Relaxed structures from a DFT study of interstitial H near the interface of Si2N2O on Si(001)

They can include metastable forms and reference structures, such as a clean host or a free molecule. Learned potentials proposed many of the starting structures, and made any amorphous part.

A periodic cell (H9N50O25Si161, charge +1), relaxed in r2SCAN:
245
Lattice="11.5491 0 0 0 11.5491 0 -0.0578 0.2343 28.0609" pbc="T T T"
O 7.377 7.432 0.112
N 11.319 0.239 0.169
N 3.501 3.352 0.352
Si 6.532 11.481 0.682
Si 9.487 3.934 0.753
Si 1.38 0.347 0.896
Si 5.105 3.707 0.917
Si 5.906 7.617 0.871
Si 1.375 7.791 0.927
Si 9.697 0.099 0.997
Si 10.486 7.819 0.996
Si 2.082 4.032 1.158
Si 1.903 9.827 2.049
Si 5.816 1.815 2.101
Si 9.624 5.893 2.096
Si 5.968 9.637 2.098
Si 5.587 5.707 2.194
Si 9.525 2.068 2.258
Si 9.759 9.679 2.262
Si 1.672 2.092 2.419
Si 1.926 5.994 2.373
Si 3.905 9.761 3.38
Si 3.812 1.923 3.486
Si 7.643 5.819 3.457
Si 7.621 1.996 3.594
Si 11.479 5.782 3.607
Si 7.786 9.62 3.576
Si 0.096 9.757 3.624
Si 11.361 2.05 3.749
Si 3.829 5.932 3.698
Si 3.834 0.05 4.885
Si 3.834 3.884 4.873
Si 7.672 3.941 4.903
Si 7.682 7.709 4.921
Si 11.536 7.774 4.923
Si 3.869 7.901 4.919
Si 7.698 11.586 4.912
Si 11.511 0.083 5.019
Si 11.476 3.954 5.056
Si 1.929 0.076 6.296
Si 5.759 0.066 6.259
Si 1.93 3.898 6.275
Si 5.743 3.942 6.254
Si 9.541 3.94 6.343
Si 1.927 7.789 6.276
Si 5.769 7.807 6.306
Si 9.605 7.753 6.302
Si 9.577 11.601 6.338
Si 5.762 2.014 7.612
Si 1.941 5.831 7.615
Si 5.735 5.846 7.641
Si 1.924 2 7.654
Si 9.581 1.999 7.67
Si 9.587 5.844 7.694
Si 1.9 9.703 7.657
Si 5.763 9.729 7.667
Si 9.576 9.68 7.687
Si -0.019 2.002 8.997
Si 3.848 2.026 8.996
Si 7.657 2.01 9.017
Si 0.012 5.803 8.984
Si 3.823 5.82 9.017
Si 7.649 5.837 9.031
Si -0.019 9.694 9.021
Si 3.83 9.718 9.022
Si 7.658 9.724 9.057
Si 0.005 7.725 10.322
Si 3.826 7.758 10.334
Si -0.017 0.096 10.364
Si 3.837 0.129 10.368
Si 7.66 0.122 10.41
Si -0.004 3.901 10.398
Si 3.818 3.906 10.419
Si 7.662 3.905 10.415
Si 7.643 7.767 10.361
Si 9.614 7.73 11.636
Si 9.615 0.107 11.727
Si 1.913 0.166 11.722
Si 5.72 7.727 11.712
Si 1.917 7.76 11.694
Si 5.728 0.129 11.774
Si 1.894 3.899 11.815
Si 5.734 3.883 11.793
Si 9.613 3.894 11.763
Si 9.624 9.656 12.946
Si 1.906 9.744 12.953
Si 5.696 9.679 12.989
Si 5.746 5.816 13.117
Si 1.921 5.872 13.114
Si 9.575 5.86 13.057
Si 9.657 1.982 13.177
Si 1.889 1.997 13.261
Si 5.721 2.012 13.256
Si 7.669 9.544 14.207
Si 3.772 9.7 14.34
Si 0 9.825 14.276
Si 11.492 5.99 14.388
Si 7.735 1.938 14.527
Si 3.849 5.801 14.509
Si 7.678 5.776 14.468
Si 3.788 1.987 14.706
Si 11.516 2.039 14.689
Si 7.661 11.369 15.597
Si 7.598 7.748 15.731
Si 3.777 7.804 15.718
Si -0.02 7.996 15.664
Si -0.001 4.187 15.848
Si 7.821 3.888 15.901
Si 3.795 11.447 15.91
Si 11.435 11.492 15.936
Si 3.801 4.002 16.085
Si 9.558 8.216 16.904
Si 5.844 10.689 16.89
Si 1.855 7.869 17.075
Si 5.649 8.175 17.059
Si 5.893 3.672 17.214
Si 1.821 11.111 17.25
Si 9.369 11.113 17.167
Si 9.737 4.412 17.32
Si 1.794 4.644 17.325
O 9.305 0.998 18.016
N 1.689 6.305 18.029
N 1.905 9.45 17.977
N 9.102 9.584 18.056
N 6.082 2.191 18.257
H 10.074 3.346 18.289
O 5.318 7.273 18.438
O 1.48 3.519 18.506
Si 9.766 6.575 18.457
N 1.92 0.667 18.602
N 6.303 4.693 18.621
Si 6.15 0.492 18.716
N 8.257 7.144 19.093
Si 1.713 2.21 19.417
Si 5.502 5.979 19.418
Si 8.847 1.454 19.486
Si 6.632 3.262 19.494
Si 8.294 8.84 19.471
N 11.018 7.044 19.644
N 4.851 11.217 19.606
Si 3.308 0.348 19.704
Si 1.114 6.561 19.674
Si 1.652 9.458 19.675
N 7.493 0.476 19.877
H 7.92 6.664 19.922
O 6.813 9.381 19.935
N 3.354 2.054 19.976
N 8.235 3.015 19.966
N 4.107 5.139 20.001
O 0.073 9.662 20.022
N 2.103 7.915 20.34
O 10.105 1.186 20.476
N 2.511 10.634 20.601
Si 4.112 3.414 20.659
Si 10.843 8.406 20.707
Si 5.503 10.006 20.737
O 5.704 3.114 20.839
N 1.336 5.328 20.794
O 6.269 6.465 20.837
N 9.223 8.778 20.943
N 0.78 2.51 20.952
Si 3.001 5.481 21.245
N 4.725 8.584 21.435
Si 7.481 0.321 21.589
Si 10.827 2.084 21.616
Si 8.385 3.245 21.672
Si 1.344 3.916 21.776
Si 3.071 8.13 21.804
O 9.993 3.502 21.87
N 3.054 3.883 21.879
N 6.02 11.115 21.992
H 7.635 4.407 22.128
Si 5.903 7.447 22.104
O -0.018 8.212 22.178
Si 2.407 10.781 22.27
N 8.709 10.966 22.337
N 8.018 1.756 22.503
N 3.051 6.585 22.528
Si 8.676 9.282 22.476
O 3.598 11.727 22.725
N 7.167 8.46 22.76
O 1.051 11.415 22.841
N 2.585 9.263 22.98
Si 5.122 0.307 23.217
N 10.735 1.437 23.246
Si 9.12 0.694 23.413
N 5.173 2.02 23.376
H 6.056 2.511 23.404
N 0.817 4.279 23.456
N 5.38 6.376 23.473
H 6.766 8.83 23.624
Si 11.121 8.119 23.735
O 7.957 6.015 23.828
Si 0.808 1.07 23.897
N 10.555 6.516 23.916
N 9.727 9.116 23.918
N 2.2 2.106 23.956
Si 3.768 5.97 23.998
H 9.645 3.729 24.168
Si 3.89 2.595 24.297
N 3.503 4.302 24.436
Si 11.418 5.195 24.443
Si 6.53 5.936 24.6
Si 2.223 9.373 24.638
Si 1.909 3.645 24.655
Si 9.216 6.019 24.774
N 5.392 11.345 24.818
N 0.885 8.244 24.851
N 8.508 11.546 24.912
N 9.896 4.317 24.972
H 1.837 10.716 24.956
H 5.199 10.401 25.126
O 6.586 4.433 25.204
Si 9.202 10.021 25.289
N 3.189 6.765 25.428
O 0.569 0.711 25.463
O 3.495 9.276 25.714
O 6.476 7.066 25.774
N 0.594 5.613 25.943
Si 1.506 7.029 25.91
N 4.122 2.076 25.97
Si 5.402 0.959 26.076
N 6.854 1.94 26.146
O 8.091 9.158 26.119
O 8.951 6.657 26.225
N 9.784 1.725 26.301
N 1.625 3.286 26.326
O 10.417 10.478 26.28
Si 8.24 0.957 26.375
Si 9.76 3.387 26.517
Si 10.981 0.459 26.55
Si 6.866 3.605 26.601
Si 7.719 7.675 26.62
Si 3.57 7.939 26.654
Si 2.937 2.456 27.145
Si 0.8 4.446 27.281
N 8.365 3.883 27.365
N 2.007 7.715 27.407
O 5.439 11.645 27.463
O 5.774 4.244 27.561
H 10.023 8.185 27.643
N 10.779 4.009 27.696
O 4.755 8.009 27.71
O 2.384 1.04 27.775
N 8.14 0.282 28.006

A periodic cell (H9N50O25Si161, charge +1), relaxed in r2SCAN:
245
Lattice="11.5491 0 0 0 11.5491 0 -0.0578 0.2343 28.0609" pbc="T T T"
O 7.341 7.489 0.104
N 11.343 0.212 0.169
N 3.535 3.356 0.371
Si 9.488 3.914 0.732
Si 6.542 11.482 0.679
Si 1.397 0.294 0.916
Si 5.148 3.725 0.947
Si 5.879 7.648 0.869
Si 1.349 7.729 0.891
Si 9.706 0.089 0.998
Si 10.469 7.802 0.989
Si 2.097 4.011 1.17
Si 1.907 9.768 2.033
Si 5.83 1.814 2.109
Si 9.62 5.871 2.086
Si 5.963 9.651 2.107
Si 9.538 2.059 2.25
Si 5.592 5.732 2.198
Si 9.761 9.666 2.258
Si 1.675 2.06 2.421
Si 1.917 5.975 2.378
Si 3.901 9.751 3.381
Si 3.82 1.919 3.488
Si 7.647 5.818 3.456
Si 7.637 1.989 3.595
Si 11.469 5.769 3.607
Si 7.789 9.616 3.574
Si 0.1 9.735 3.615
Si 11.363 2.041 3.75
Si 3.828 5.926 3.697
Si 3.83 0.042 4.883
Si 3.836 3.88 4.874
Si 7.675 3.937 4.899
Si 7.687 7.705 4.92
Si 11.537 7.76 4.923
Si 3.869 7.894 4.921
Si 7.705 11.579 4.912
Si 11.519 0.067 5.01
Si 11.478 3.944 5.057
Si 1.93 0.071 6.296
Si 5.761 0.06 6.253
Si 1.932 3.893 6.275
Si 5.747 3.935 6.252
Si 9.543 3.934 6.342
Si 9.608 7.748 6.303
Si 1.928 7.783 6.277
Si 5.772 7.8 6.303
Si 9.585 11.592 6.334
Si 5.764 2.007 7.609
Si 1.944 5.825 7.615
Si 5.739 5.839 7.64
Si 1.926 1.995 7.654
Si 9.585 1.992 7.667
Si 9.591 5.838 7.693
Si 1.903 9.698 7.657
Si 5.766 9.724 7.663
Si 9.582 9.675 7.687
Si -0.016 2 8.997
Si 3.851 2.022 8.994
Si 7.66 2.004 9.013
Si 0.015 5.799 8.983
Si 3.827 5.816 9.016
Si 7.654 5.832 9.029
Si -0.015 9.691 9.021
Si 3.834 9.715 9.02
Si 7.662 9.721 9.053
Si 0.01 7.722 10.321
Si 3.83 7.754 10.332
Si -0.013 0.094 10.363
Si 3.841 0.126 10.365
Si 7.664 0.118 10.407
Si 0 3.898 10.398
Si 3.822 3.903 10.417
Si 7.666 3.9 10.413
Si 7.648 7.764 10.357
Si 9.618 7.728 11.633
Si 9.618 0.106 11.725
Si 1.917 0.165 11.72
Si 5.726 7.725 11.708
Si 1.922 7.759 11.692
Si 5.732 0.128 11.771
Si 1.899 3.898 11.814
Si 5.739 3.88 11.791
Si 9.617 3.893 11.762
Si 1.91 9.743 12.95
Si 9.63 9.655 12.944
Si 5.701 9.677 12.983
Si 5.753 5.815 13.114
Si 1.926 5.872 13.112
Si 9.579 5.86 13.055
Si 9.662 1.981 13.176
Si 1.894 1.996 13.259
Si 5.726 2.01 13.254
Si 7.673 9.543 14.201
Si 3.778 9.7 14.332
Si 0.004 9.827 14.275
Si 11.497 5.993 14.386
Si 7.739 1.939 14.525
Si 3.856 5.803 14.506
Si 7.683 5.775 14.467
Si -0.027 2.04 14.689
Si 3.794 1.986 14.705
Si 7.666 11.368 15.59
Si 7.603 7.749 15.728
Si 3.783 7.807 15.713
Si -0.015 8 15.663
Si 0.005 4.191 15.844
Si 7.828 3.887 15.901
Si 3.803 11.443 15.905
Si 11.443 11.494 15.937
Si 3.813 4.004 16.08
Si 9.561 8.223 16.901
Si 5.852 10.689 16.887
Si 1.862 7.872 17.074
Si 5.655 8.177 17.055
Si 5.901 3.671 17.218
Si 1.832 11.102 17.248
Si 9.371 11.12 17.163
Si 9.744 4.416 17.319
Si 1.806 4.646 17.314
O 9.293 1.008 18.004
N 1.702 6.308 18.02
N 1.909 9.448 17.985
N 9.106 9.591 18.052
N 6.086 2.193 18.259
H 10.084 3.351 18.288
O 5.321 7.271 18.429
O 1.498 3.506 18.481
Si 9.772 6.58 18.451
N 1.937 0.654 18.599
N 6.311 4.693 18.622
Si 6.157 0.494 18.714
N 8.265 7.153 19.09
Si 1.73 2.2 19.397
Si 5.509 5.98 19.414
Si 8.848 1.457 19.483
Si 6.642 3.262 19.5
Si 8.301 8.849 19.471
N 11.029 7.048 19.631
N 4.857 11.211 19.596
Si 3.319 0.346 19.706
Si 1.125 6.562 19.664
Si 1.662 9.461 19.688
N 7.496 0.477 19.873
H 7.926 6.67 19.917
O 6.817 9.384 19.942
N 3.371 2.055 19.964
N 8.241 3.015 19.968
N 4.119 5.138 20.003
O 0.087 9.662 20.052
N 2.112 7.915 20.343
O 10.112 1.162 20.456
N 2.525 10.638 20.62
Si 4.122 3.413 20.66
Si 10.849 8.395 20.712
Si 5.507 10.015 20.742
O 5.713 3.114 20.846
N 1.354 5.313 20.759
O 6.274 6.481 20.824
N 0.802 2.48 20.917
N 9.233 8.791 20.938
Si 3.005 5.476 21.241
N 4.723 8.598 21.446
Si 7.481 0.341 21.587
Si 10.84 2.074 21.583
Si 8.422 3.267 21.68
Si 1.347 3.895 21.735
O 10.036 3.499 21.792
Si 3.07 8.138 21.813
N 3.062 3.878 21.884
N 6.008 11.149 21.985
H 7.686 4.442 22.127
Si 5.916 7.459 22.094
O -0.031 8.148 22.182
Si 2.413 10.786 22.291
N 8.698 10.979 22.344
N 8.023 1.774 22.495
N 3.052 6.584 22.521
Si 8.684 9.294 22.47
N 7.171 8.478 22.745
O 3.586 0.194 22.773
O 1.072 11.447 22.861
N 2.568 9.263 23.003
Si 5.122 0.339 23.219
N 10.739 1.436 23.22
Si 9.122 0.72 23.406
N 5.136 2.05 23.405
H 6.004 2.569 23.414
N 0.787 4.254 23.363
N 5.398 6.38 23.451
H 6.783 8.824 23.623
Si 11.091 8.052 23.738
Si 0.794 1.118 23.881
O 7.956 6.063 23.879
N 9.74 9.117 23.903
N 2.154 2.186 24.014
Si 3.799 5.994 23.977
N 10.525 6.483 23.978
Si 3.836 2.619 24.322
Si 11.278 5.049 24.344
N 3.49 4.341 24.49
Si 6.529 5.968 24.611
Si 1.868 3.807 24.666
Si 2.145 9.343 24.656
N 0.871 8.147 24.842
N 5.418 11.356 24.809
Si 9.201 5.932 24.855
N 8.532 11.563 24.915
N 9.865 4.332 25.018
H 1.625 10.641 24.965
H 5.264 10.402 25.106
O 6.549 4.465 25.224
Si 9.207 10.021 25.266
N 3.25 6.816 25.388
O 0.556 0.779 25.483
N 0.861 5.338 25.735
Si 1.556 6.916 25.827
O 6.432 7.108 25.778
O 3.377 9.331 25.785
N 4.146 2.074 25.986
Si 5.438 0.964 26.062
N 6.872 1.954 26.144
O 8.087 9.178 26.102
H 1.086 2.232 26.231
N 9.795 1.728 26.349
O 8.91 6.663 26.273
O 10.438 10.459 26.256
Si 8.255 0.97 26.379
N 1.618 3.097 26.398
Si 9.742 3.421 26.45
Si 10.953 0.439 26.558
Si 6.873 3.622 26.597
Si 7.694 7.701 26.612
Si 3.531 7.958 26.659
Si 3.06 2.396 27.237
Si 0.798 4.404 27.301
N 8.367 3.883 27.369
N 1.97 7.577 27.377
O 5.457 11.654 27.455
O 5.787 4.245 27.579
H 10.01 8.185 27.638
N 10.784 4.003 27.678
O 4.695 8.049 27.738
O 2.445 0.994 27.822
N 8.146 0.276 28.009

A periodic cell (H9N50O25Si161, charge +1), relaxed in r2SCAN:
245
Lattice="11.5491 0 0 0 11.5491 0 -0.0578 0.2343 28.0609" pbc="T T T"
O 7.344 7.468 0.088
N 11.371 0.224 0.178
N 3.562 3.452 0.434
Si 9.545 3.911 0.729
Si 6.596 11.506 0.682
Si 1.433 0.383 0.895
Si 5.896 7.675 0.864
Si 9.751 0.11 0.999
Si 5.176 3.771 0.985
Si 1.35 7.793 0.991
Si 10.477 7.822 1.016
Si 2.102 4.076 1.2
Si 5.849 1.835 2.113
Si 9.644 5.874 2.089
Si 5.988 9.677 2.106
Si 1.931 9.851 2.052
Si 5.602 5.773 2.219
Si 9.558 2.072 2.264
Si 9.776 9.694 2.27
Si 1.697 2.114 2.436
Si 1.926 6.013 2.428
Si 3.924 9.775 3.393
Si 3.837 1.933 3.493
Si 7.666 5.843 3.459
Si 7.652 2.001 3.601
Si 11.471 5.798 3.634
Si 7.805 9.632 3.585
Si 0.114 9.769 3.628
Si 3.844 5.955 3.726
Si 11.381 2.061 3.76
Si 7.711 0.046 4.922
Si 3.844 0.064 4.896
Si 3.847 3.894 4.881
Si 7.679 3.953 4.9
Si 7.701 7.722 4.93
Si -0.006 7.791 4.938
Si 3.881 7.923 4.94
Si 11.524 0.093 5.026
Si 11.482 3.961 5.07
Si 1.938 0.084 6.305
Si 5.769 0.073 6.267
Si 9.587 0.058 6.346
Si 1.938 3.906 6.28
Si 5.755 3.949 6.259
Si 9.542 3.949 6.348
Si 1.934 7.802 6.288
Si 5.784 7.817 6.316
Si 9.614 7.77 6.317
Si 5.765 2.02 7.618
Si 1.943 5.837 7.618
Si 5.739 5.852 7.646
Si 1.925 2.008 7.659
Si 9.578 2.007 7.674
Si 9.588 5.853 7.698
Si 1.901 9.713 7.667
Si 5.768 9.737 7.676
Si 9.578 9.692 7.7
Si 3.848 2.03 8.999
Si 7.655 2.013 9.024
Si 11.528 2.008 8.999
Si 0.011 5.806 8.985
Si 3.823 5.823 9.018
Si 7.65 5.842 9.036
Si -0.019 9.7 9.029
Si 3.831 9.722 9.027
Si 7.658 9.731 9.068
Si -0.002 7.726 10.322
Si 3.817 7.758 10.334
Si 3.831 0.133 10.37
Si 7.652 0.126 10.419
Si 11.524 0.102 10.367
Si -0.012 3.905 10.4
Si 3.811 3.911 10.42
Si 7.656 3.91 10.42
Si 7.636 7.77 10.367
Si 9.607 7.728 11.638
Si 9.607 0.107 11.732
Si 1.903 0.168 11.723
Si 5.707 7.723 11.711
Si 1.907 7.76 11.693
Si 5.716 0.129 11.779
Si 1.885 3.901 11.815
Si 5.724 3.885 11.795
Si 9.606 3.896 11.766
Si 1.887 9.742 12.948
Si 9.613 9.653 12.948
Si 5.671 9.672 12.986
Si 5.73 5.815 13.121
Si 1.905 5.873 13.113
Si 9.563 5.86 13.061
Si 9.643 1.982 13.178
Si 1.872 1.999 13.259
Si 5.704 2.012 13.255
Si 7.646 9.525 14.191
Si 3.745 9.694 14.338
Si -0.014 9.822 14.281
Si 11.48 5.989 14.392
Si 7.716 1.932 14.521
Si 3.827 5.799 14.509
Si 7.662 5.769 14.469
Si 3.768 1.985 14.703
Si 11.499 2.038 14.688
Si 7.628 11.352 15.568
Si 7.58 7.741 15.73
Si 3.747 7.799 15.721
Si 11.514 7.994 15.67
Si -0.026 4.183 15.847
Si 7.795 3.878 15.898
Si 3.764 11.442 15.902
Si 11.413 11.494 15.937
Si 3.77 3.999 16.08
Si 9.539 8.218 16.902
Si 5.811 10.678 16.865
Si 1.831 7.859 17.094
Si 5.624 8.164 17.053
Si 9.329 11.114 17.136
Si 5.857 3.668 17.201
Si 9.708 4.407 17.316
Si 1.763 4.624 17.329
Si 1.796 11.107 17.255
O 9.209 1.024 17.932
N 1.657 6.283 18.041
N 1.879 9.453 17.992
N 9.078 9.591 18.044
N 6.029 2.193 18.241
H 10.06 3.348 18.287
O 5.28 7.259 18.43
O 1.449 3.494 18.507
Si 9.732 6.569 18.451
N 1.882 0.64 18.626
N 6.272 4.685 18.606
Si 6.09 0.492 18.676
N 8.222 7.152 19.074
Si 8.803 1.462 19.424
Si 1.684 2.191 19.428
Si 5.46 5.957 19.401
Si 6.604 3.254 19.482
Si 8.275 8.847 19.457
N 4.788 11.189 19.57
Si 3.259 0.334 19.731
Si 1.07 6.52 19.683
N 10.982 7.019 19.655
Si 1.592 9.468 19.684
N 7.441 0.482 19.817
N 8.21 3.016 19.942
H 7.874 6.67 19.897
O 6.803 9.402 19.934
N 3.332 2.04 19.973
N 4.067 5.109 19.987
O 0.015 9.653 20.018
O 10.1 1.164 20.34
N 2.054 7.912 20.315
Si 4.091 3.389 20.666
Si 10.808 8.384 20.711
Si 5.476 10.023 20.711
N 2.421 10.647 20.673
O 5.683 3.101 20.831
N 1.296 5.281 20.812
O 6.235 6.435 20.816
N 9.193 8.762 20.934
N 0.788 2.433 20.973
Si 2.961 5.432 21.231
N 4.722 8.575 21.353
Si 7.411 0.326 21.518
Si 10.803 1.978 21.566
Si 8.401 3.236 21.658
Si 3.09 8.118 21.693
O 10.015 3.406 21.827
Si 1.322 3.848 21.817
N 3.046 3.859 21.907
N 5.941 11.165 21.954
H 7.688 4.42 22.118
Si 5.895 7.447 22.06
O -0.032 8.221 22.18
N 8.567 10.931 22.3
N 7.933 1.748 22.439
Si 2.423 10.775 22.351
N 3.056 6.594 22.457
Si 8.621 9.268 22.455
O 3.611 0.234 22.694
N 7.133 8.439 22.735
N 2.676 9.214 22.964
N 10.567 1.196 23.074
Si 5.13 0.416 23.211
H 11.254 0.476 23.271
O 1.26 11.388 23.304
Si 8.966 0.656 23.364
N 5.293 2.131 23.441
H 6.233 2.494 23.351
N 0.858 4.184 23.503
N 5.386 6.437 23.464
Si 11.042 8.084 23.72
H 6.791 8.694 23.661
O 7.957 6.032 23.858
Si 3.782 6.063 23.927
N 10.561 6.475 23.927
N 9.675 9.115 23.889
N 2.577 2.187 24.116
Si 11.349 5.073 24.44
Si 4.154 2.826 24.461
N 3.568 4.487 24.536
Si 2.429 8.765 24.538
Si 1.934 0.703 24.567
Si 6.536 5.985 24.609
Si 2.005 3.667 24.695
Si 9.226 5.918 24.812
N 5.401 11.448 24.81
N 0.798 8.292 24.851
N 8.463 11.551 24.91
N 9.902 4.34 25.022
H 5.301 10.486 25.103
N 3.085 7.169 25.183
H 2.932 11.424 25.19
O 6.53 4.494 25.258
Si 9.216 10.052 25.267
O 0.723 0.835 25.611
O 6.459 7.159 25.745
O 3.245 9.481 25.808
N 0.661 5.57 25.916
Si 1.351 7.066 25.95
Si 5.505 1.026 26.105
N 4.329 2.257 26.122
N 6.949 1.989 26.162
O 8.931 6.676 26.224
O 8.147 9.198 26.159
O 10.486 10.539 26.176
N 9.847 1.727 26.297
Si 8.312 0.981 26.375
N 1.753 3.33 26.375
Si 9.808 3.417 26.451
Si 11.045 0.502 26.55
Si 6.92 3.652 26.635
Si 7.729 7.71 26.604
Si 3.469 8.123 26.728
Si 3.056 2.549 27.234
Si 0.841 4.441 27.302
N 8.43 3.898 27.368
N 1.968 7.665 27.434
O 5.528 11.641 27.444
O 5.876 4.305 27.648
H 10.064 8.19 27.646
N 10.842 3.946 27.705
O 4.709 8.11 27.701
O 2.501 1.11 27.831
N 8.199 0.295 28.011

A periodic cell (H9N50O25Si161, net moment 1 μB), relaxed in r2SCAN:
245
Lattice="11.5491 0 0 0 11.5491 0 -0.0578 0.2343 28.0609" pbc="T T T"
O 7.327 7.489 0.1
N 11.353 0.207 0.182
N 3.561 3.311 0.492
Si 9.519 3.888 0.7
Si 6.557 11.482 0.662
Si 1.412 0.319 0.902
Si 5.866 7.631 0.854
Si 1.364 7.738 0.895
Si 9.723 0.087 0.984
Si 5.159 3.703 0.981
Si 10.478 7.789 0.994
Si 2.1 4.015 1.179
Si 1.903 9.782 2.045
Si 5.85 1.793 2.14
Si 9.643 5.846 2.082
Si 5.957 9.643 2.096
Si 5.619 5.723 2.213
Si 9.555 2.054 2.257
Si 9.766 9.659 2.253
Si 1.694 2.073 2.438
Si 1.939 5.977 2.386
Si 3.903 9.749 3.382
Si 3.831 1.896 3.495
Si 7.673 5.81 3.456
Si 7.662 1.968 3.606
Si 11.487 5.769 3.606
Si 7.789 9.61 3.561
Si 0.101 9.732 3.619
Si 3.846 5.923 3.702
Si 11.378 2.023 3.755
Si 3.847 3.87 4.876
Si 7.686 3.929 4.903
Si 7.702 7.699 4.918
Si -0.005 7.755 4.928
Si 3.882 7.891 4.926
Si 3.845 11.581 4.9
Si 7.717 11.562 4.923
Si 11.527 0.057 5.024
Si 11.491 3.938 5.057
Si 1.941 0.062 6.303
Si 5.774 0.051 6.263
Si 1.943 3.886 6.276
Si 5.758 3.928 6.252
Si 9.555 3.928 6.342
Si 9.617 7.748 6.305
Si 1.938 7.78 6.276
Si 5.786 7.798 6.303
Si 9.594 11.582 6.345
Si 5.772 2.002 7.614
Si 1.95 5.822 7.616
Si 5.748 5.836 7.638
Si 1.933 1.989 7.657
Si 9.593 1.988 7.67
Si 9.598 5.836 7.693
Si 1.913 9.691 7.663
Si 5.779 9.717 7.671
Si 9.593 9.669 7.697
Si -0.008 1.998 8.998
Si 3.86 2.019 8.996
Si 7.668 2.005 9.015
Si 0.021 5.797 8.983
Si 3.836 5.814 9.015
Si 7.66 5.829 9.028
Si -0.004 9.687 9.027
Si 3.845 9.712 9.022
Si 7.672 9.719 9.06
Si 0.016 7.719 10.323
Si 3.837 7.753 10.332
Si -0.005 0.092 10.364
Si 3.847 0.122 10.366
Si 7.67 0.118 10.407
Si 0.004 3.897 10.397
Si 3.827 3.902 10.417
Si 7.67 3.901 10.413
Si 7.656 7.762 10.358
Si 9.623 7.727 11.635
Si 9.624 0.108 11.724
Si 1.924 0.168 11.722
Si 5.733 7.724 11.709
Si 1.928 7.759 11.693
Si 5.739 0.131 11.772
Si 1.903 3.9 11.814
Si 5.743 3.882 11.793
Si 9.621 3.893 11.761
Si 1.912 9.745 12.947
Si 9.629 9.658 12.939
Si 5.706 9.68 12.982
Si 5.757 5.817 13.114
Si 1.93 5.874 13.112
Si 9.58 5.86 13.054
Si 9.663 1.984 13.173
Si 1.898 2 13.26
Si 5.728 2.01 13.254
Si 7.678 9.545 14.207
Si 3.78 9.709 14.332
Si 0.004 9.838 14.272
Si 11.498 5.999 14.383
Si 7.742 1.939 14.526
Si 3.859 5.81 14.508
Si 7.686 5.775 14.47
Si -0.027 2.049 14.687
Si 3.796 1.995 14.71
Si 7.659 11.371 15.594
Si 3.783 7.818 15.71
Si 7.601 7.75 15.729
Si -0.029 8.009 15.653
Si 0.003 4.198 15.839
Si 7.829 3.887 15.901
Si 3.799 11.448 15.905
Si 11.432 11.505 15.931
Si 3.819 4.014 16.082
Si 9.556 8.227 16.908
Si 5.845 10.695 16.898
Si 1.852 7.888 17.064
Si 5.654 8.179 17.06
Si 5.907 3.67 17.229
Si 9.363 11.12 17.178
Si 9.742 4.421 17.319
Si 1.806 4.659 17.313
Si 1.817 11.117 17.255
O 9.286 1.004 18.01
N 1.69 6.328 17.984
N 1.881 9.46 17.968
N 9.096 9.589 18.05
N 6.091 2.193 18.251
H 10.086 3.347 18.274
O 1.499 3.494 18.439
O 5.333 7.262 18.416
Si 9.768 6.583 18.461
N 1.915 0.662 18.593
N 6.34 4.694 18.613
Si 6.149 0.496 18.733
N 8.255 7.153 19.081
Si 1.72 2.216 19.408
Si 5.521 5.974 19.418
Si 8.85 1.449 19.502
Si 6.655 3.26 19.501
Si 8.289 8.846 19.489
Si 1.126 6.574 19.647
N 11.021 7.049 19.621
N 4.842 11.204 19.588
Si 3.303 0.344 19.707
Si 1.633 9.471 19.684
N 7.49 0.473 19.876
N 3.374 2.051 19.932
H 7.915 6.672 19.91
O 6.804 9.392 19.919
N 8.249 3.011 19.968
N 4.133 5.126 19.961
O 0.054 9.652 20.036
N 2.097 7.928 20.311
O 10.124 1.156 20.454
Si 4.124 3.403 20.647
N 2.493 10.644 20.605
N 1.382 5.297 20.665
Si 10.836 8.385 20.729
O 5.716 3.104 20.829
O 6.273 6.48 20.828
Si 5.496 10.007 20.752
N 0.797 2.506 20.903
N 9.213 8.769 20.95
Si 3.012 5.466 21.2
N 4.708 8.586 21.421
Si 7.468 0.33 21.6
Si 10.852 2.073 21.592
Si 8.419 3.256 21.695
Si 1.34 3.938 21.746
O 10.027 3.487 21.787
N 3.064 3.876 21.843
Si 3.056 8.123 21.794
N 5.984 11.157 21.98
H 7.678 4.432 22.132
Si 5.877 7.438 22.116
O -0.044 8.142 22.186
Si 2.381 10.774 22.288
N 8.684 10.961 22.342
N 8.014 1.76 22.49
N 3.044 6.572 22.476
Si 8.664 9.276 22.493
N 7.121 8.501 22.731
O 3.567 11.73 22.731
O 1.031 11.412 22.848
N 2.561 9.245 22.976
Si 5.087 0.359 23.214
N 10.725 1.417 23.211
N 0.833 4.409 23.283
Si 9.121 0.706 23.403
N 5.08 2.067 23.394
H 5.947 2.584 23.445
N 5.335 6.364 23.464
H 6.703 8.909 23.57
Si 11.075 7.996 23.751
Si 0.771 1.076 23.907
O 7.896 6.129 23.868
N 9.719 9.087 23.918
N 2.119 2.123 23.987
Si 3.71 5.927 23.976
N 10.523 6.429 23.972
Si 3.771 2.642 24.331
Si 11.253 4.923 24.405
N 3.369 4.31 24.454
Si 6.483 5.983 24.62
Si 2.163 9.324 24.638
Si 1.669 3.641 24.732
Si 9.167 5.949 24.818
N 0.854 8.177 24.844
N 5.403 11.367 24.797
H 1.741 10.657 24.936
N 8.526 11.553 24.906
N 9.71 4.335 24.992
H 0.134 3.279 25.051
H 5.24 10.414 25.095
O 6.536 4.49 25.258
Si 9.201 10.013 25.281
N 3.177 6.779 25.39
O 0.559 0.662 25.467
O 3.424 9.286 25.744
O 6.377 7.132 25.785
N 0.666 5.453 25.859
Si 1.478 6.923 25.854
Si 5.429 0.981 26.05
N 4.148 2.081 25.989
N 6.881 1.954 26.137
O 8.052 9.196 26.112
N 9.801 1.717 26.347
O 8.872 6.684 26.25
O 10.388 10.466 26.314
Si 8.266 0.971 26.363
Si 9.768 3.42 26.421
N 1.787 3.243 26.482
Si 10.974 0.45 26.554
Si 6.888 3.621 26.607
Si 7.662 7.709 26.594
Si 3.516 7.921 26.635
Si 3.034 2.425 27.229
Si 0.835 4.383 27.276
N 8.381 3.853 27.387
N 1.957 7.63 27.383
O 5.476 11.658 27.447
O 5.804 4.211 27.619
H 10.01 8.156 27.646
N 10.802 3.965 27.68
O 4.661 7.999 27.754
O 2.503 0.983 27.87
N 8.156 0.279 28.018
